Relaxed surfaces of Mg2Si2AsP3 (C2)

Miller indices refer to the conventional cell with roughly a = 11.8 Å, b = 5.8 Å, c = 5.8 Å, beta = 118.8°. A slab's termination, or an adsorbate's site, needn't be the most stable one. Unless it was free, the lattice is the bulk crystal's, which may come from another functional.

A (11-1) slab (3 As, 6 Mg, 9 P and 6 Si atoms), relaxed in r2SCAN with the first 8 atoms held:
24
Lattice="6.5505 0 0 -1.5153 6.4214 0 0 0 24.8715" pbc="T T F"
P 3.084 3.826 11.24
Si 0.927 3.195 11.402
Mg 3.369 6.342 11.401
As 0.76 0.858 11.553
P 0.032 4.082 13.273
Mg 4.228 3.104 13.387
Si 0.181 6.327 13.484
P 3.841 0.589 13.632
P 0.671 0.603 6.93
As 3.495 4.06 7.314
Mg 1.064 2.993 7.614
Si 3.9 6.329 7.779
P 4.007 0.906 9.162
Mg 0.121 6.355 9.225
Si 4.193 3.167 9.375
P -0.216 3.856 9.587
P 0.573 0.578 15.302
Mg 0.792 3.089 15.54
Si 3.45 6.376 15.504
As 3.224 4.03 15.673
Si 4.684 2.977 17.118
Mg 0.4 6.116 17.242
P 4.26 0.801 17.451
P -0.045 3.704 17.909

A (30-1) slab (6 As, 12 Mg, 18 P and 12 Si atoms), relaxed in r2SCAN:
48
Lattice="5.7518 0 0 0 15.5818 0 0 0 24.2338" pbc="T T F"
P 1.552 11.872 6.949
P 1.105 7.784 7.1
As 1.747 15.523 7.055
P 1.429 3.571 7.45
Mg 2.552 5.857 7.661
Mg 2.621 9.663 7.665
Si 2.591 13.488 7.814
Si 2.679 1.847 7.963
Mg 0.112 11.458 9.044
Si 0.232 7.613 9.09
P 4.486 1.857 9.161
As 4.616 5.661 9.226
Mg 0.12 15.322 9.164
Si 0.098 3.688 9.262
P 4.227 13.421 9.314
P 4.487 9.323 9.373
P 1.561 7.531 10.952
Si 3.047 9.224 11.125
As 1.776 11.217 11.098
Mg 2.919 1.506 11.222
P 1.308 3.472 11.163
Si 3.04 13.198 11.22
Mg 2.976 5.412 11.258
P 1.568 14.918 11.253
Mg 0.1 7.11 12.976
Mg 0.043 11.016 13.012
P 4.444 13.186 12.981
Si 0.164 14.906 13.013
As 4.652 1.305 13.135
Si 0.171 3.298 13.108
P 4.184 9.05 13.071
P 4.437 4.991 13.281
P 1.612 3.199 14.86
P 1.351 14.683 14.92
As 1.74 6.862 15.007
Si 2.974 8.834 14.971
Si 3.108 4.909 15.144
P 1.61 10.665 15.073
Mg 2.995 12.782 15.07
Mg 2.987 1.064 15.189
Si 5.555 10.675 16.271
Si 5.467 14.616 16.42
Mg 5.497 2.859 16.569
Mg 5.428 6.665 16.573
P 4.305 8.951 16.784
P 3.981 4.738 17.134
As 4.623 12.581 17.179
P 4.428 0.65 17.285

A (11-1) slab (3 As, 6 Mg, 9 P and 6 Si atoms), relaxed in r2SCAN with the first 8 atoms held:
24
Lattice="6.5505 0 0 -1.5153 6.4214 0 0 0 24.8389" pbc="T T F"
P 4.057 0.91 11.24
Mg 0.188 6.354 11.353
Si 4.206 3.155 11.45
P -0.2 3.838 11.598
P 3.084 3.826 13.286
Si 0.927 3.195 13.449
Mg 3.369 6.342 13.448
As 0.76 0.858 13.599
P 0.11 4.054 6.958
P 3.893 0.491 7.418
Mg 4.42 3.024 7.541
Si 0.364 5.987 7.79
P 0.549 0.704 9.147
Si 4.939 0.025 9.346
Mg 0.826 3.239 9.308
As 3.254 4.116 9.552
P 0.009 4.089 15.287
Mg 4.186 3.186 15.535
Si 0.168 6.326 15.558
P 3.831 0.633 15.712
Si 3.659 5.93 17.072
Mg 1.105 2.944 17.238
P 0.63 0.417 17.463
As 3.407 3.925 17.993

A (101) slab (6 As, 12 Mg, 18 P and 12 Si atoms), relaxed in r2SCAN:
48
Lattice="5.7518 0 0 0 15.4215 0 0 0 24.3298" pbc="T T F"
P 1.463 0.227 6.944
As 1.912 4.355 7.005
P 1.216 12.048 7.159
P 1.554 8.479 7.455
Mg 0.322 2.428 7.596
Mg 0.335 6.242 7.726
Si 0.414 14.031 7.789
Si 0.335 10.218 7.994
Mg 2.776 0.73 9.108
Si 2.798 4.535 9.119
Si 2.909 8.323 9.248
P 4.268 10.153 9.188
Mg 2.79 12.189 9.188
P 4.082 6.424 9.268
As 4.454 14.144 9.334
P 4.262 2.793 9.363
P 1.423 4.566 10.955
P 1.165 0.916 11.124
Si 5.722 2.847 11.103
As 1.638 8.579 11.219
Mg 5.648 6.605 11.277
Mg 5.71 10.579 11.321
P 1.416 12.673 11.309
Si 5.734 14.422 11.285
Mg 2.835 1.082 13.009
Si 2.858 12.66 13.044
P 4.292 14.41 13.021
As 4.514 3.082 13.11
Mg 2.773 5.056 13.053
Si 2.846 8.814 13.226
P 4.04 10.745 13.206
P 4.299 7.095 13.374
P 1.386 8.868 14.967
As 1.578 12.938 14.996
P 1.392 1.508 15.142
Si 0.033 3.338 15.082
P 1.206 5.237 15.062
Mg 5.665 14.893 15.142
Si 5.673 7.126 15.211
Mg 5.652 10.931 15.221
Si 3.211 1.442 16.335
Si 3.29 13.051 16.541
Mg 3.211 5.419 16.604
Mg 3.197 9.233 16.734
P 4.43 3.182 16.875
P 4.092 15.034 17.171
As 4.788 7.306 17.325
P 4.339 11.434 17.386

A (210) slab (6 As, 12 Mg, 18 P and 12 Si atoms), relaxed in r2SCAN with the first 16 atoms held:
48
Lattice="5.7883 0 0 0.1073 15.4471 0 0 0 24.2111" pbc="T T F"
P 3.001 8.086 10.999
Mg 1.579 5.987 11.095
Mg 1.476 2.18 11.156
P 3.229 4.042 11.159
Si 1.597 9.839 11.187
P 2.774 11.768 11.163
Si 1.565 13.673 11.155
As 2.948 0.034 11.293
P 0.161 13.668 12.918
Mg 4.527 11.569 13.014
P 5.615 1.903 13.082
Si 4.405 3.808 13.075
Mg 4.424 7.762 13.075
P 0.388 9.624 13.079
Si 4.545 15.421 13.106
As 0.107 5.616 13.212
P 3.11 12.455 6.967
P 3.44 8.278 7.132
P 2.7 0.559 7.151
As 3.103 4.207 7.309
Mg 2.019 10.243 7.624
Mg 1.815 6.484 7.66
Si 2.006 14.037 7.807
Si 1.807 2.411 7.917
Mg 4.379 0.383 9.11
P 5.771 2.48 9.087
Si 4.325 8.1 9.124
P 5.63 6.218 9.226
Mg 4.394 12.046 9.16
Si 4.44 4.327 9.26
P 0.356 13.934 9.281
As 0.083 9.907 9.351
P 2.979 3.79 14.852
P 2.79 7.438 15.018
Si 1.566 9.305 14.997
P 3.312 15.193 14.964
Mg 1.524 1.715 15.052
Si 1.515 5.535 15.138
As 2.961 11.219 15.124
Mg 1.553 13.38 15.056
Si 4.875 11.226 16.316
Mg 4.832 7.223 16.522
Si 4.943 15.035 16.461
Mg 4.856 3.479 16.559
P 0.262 9.451 16.82
P 0.586 5.367 17.108
P 5.775 13.077 17.088
As 0.222 1.238 17.347

A (201) slab (8 As, 16 Mg, 24 P and 16 Si atoms), relaxed in r2SCAN with the first 26 atoms held:
64
Lattice="10.4545 0 0 -3.1645 11.0597 0 0 0 26.1938" pbc="T T F"
P 3.361 2.393 10.999
P 1.779 7.923 10.999
Mg 0.973 3.262 11.226
Mg -0.609 8.791 11.226
As 10.022 1.102 11.613
As 8.44 6.632 11.613
Mg 7.687 2.191 11.999
Mg 6.105 7.721 11.999
P 6.119 0.191 12.226
P 4.537 5.721 12.226
Si 4.106 1.095 12.693
Si 2.524 6.625 12.693
P 1.044 4.975 13.097
P -0.539 10.504 13.097
Si 0.497 0.063 13.501
Si -1.085 5.592 13.501
P 8.139 3.76 13.967
P 6.556 9.29 13.967
Mg 5.75 4.628 14.195
Mg 4.168 10.158 14.195
As 4.345 2.469 14.581
As 2.762 7.999 14.581
Mg 2.01 3.558 14.968
Mg 0.427 9.088 14.968
P 0.442 1.558 15.195
P -1.14 7.088 15.195
P 0.801 8.496 7.605
P 7.802 6.588 7.868
P 9.012 1.012 8.044
Si -1.301 8.309 8.236
As 3.8 4.982 8.357
Si 0.217 2.4 8.521
Mg 6.631 1.537 8.612
Mg 5.375 7.008 8.578
As 1.599 10.523 8.654
Mg 1.693 6.363 8.947
Mg 2.612 1.058 9.042
P -0.144 4.462 9.162
P -1.911 10.04 9.374
Si 8.253 5.268 9.669
Si 6.456 10.751 9.736
P 6.719 3.614 10.084
P 5.018 9.081 10.073
Si 4.548 4.294 10.432
Si 2.896 9.753 10.529
Si 7.368 8.051 15.673
Si 8.938 2.55 15.758
P 7.522 0.767 16.091
P 5.843 6.422 16.174
Si 5.415 1.451 16.462
Si 3.65 6.966 16.527
P 0.815 10.836 16.828
P 2.348 5.182 17.025
Mg 1.707 0.811 17.192
Mg -0.171 5.838 17.224
Mg 6.969 4.573 17.516
As -2.442 9.373 17.589
Si 3.061 3.203 17.662
Mg 5.186 9.953 17.665
As 9.286 3.532 17.815
Si 1.247 9.067 17.979
P 5.193 2.924 18.122
P 3.33 8.313 18.337
P -0.629 8.081 18.604
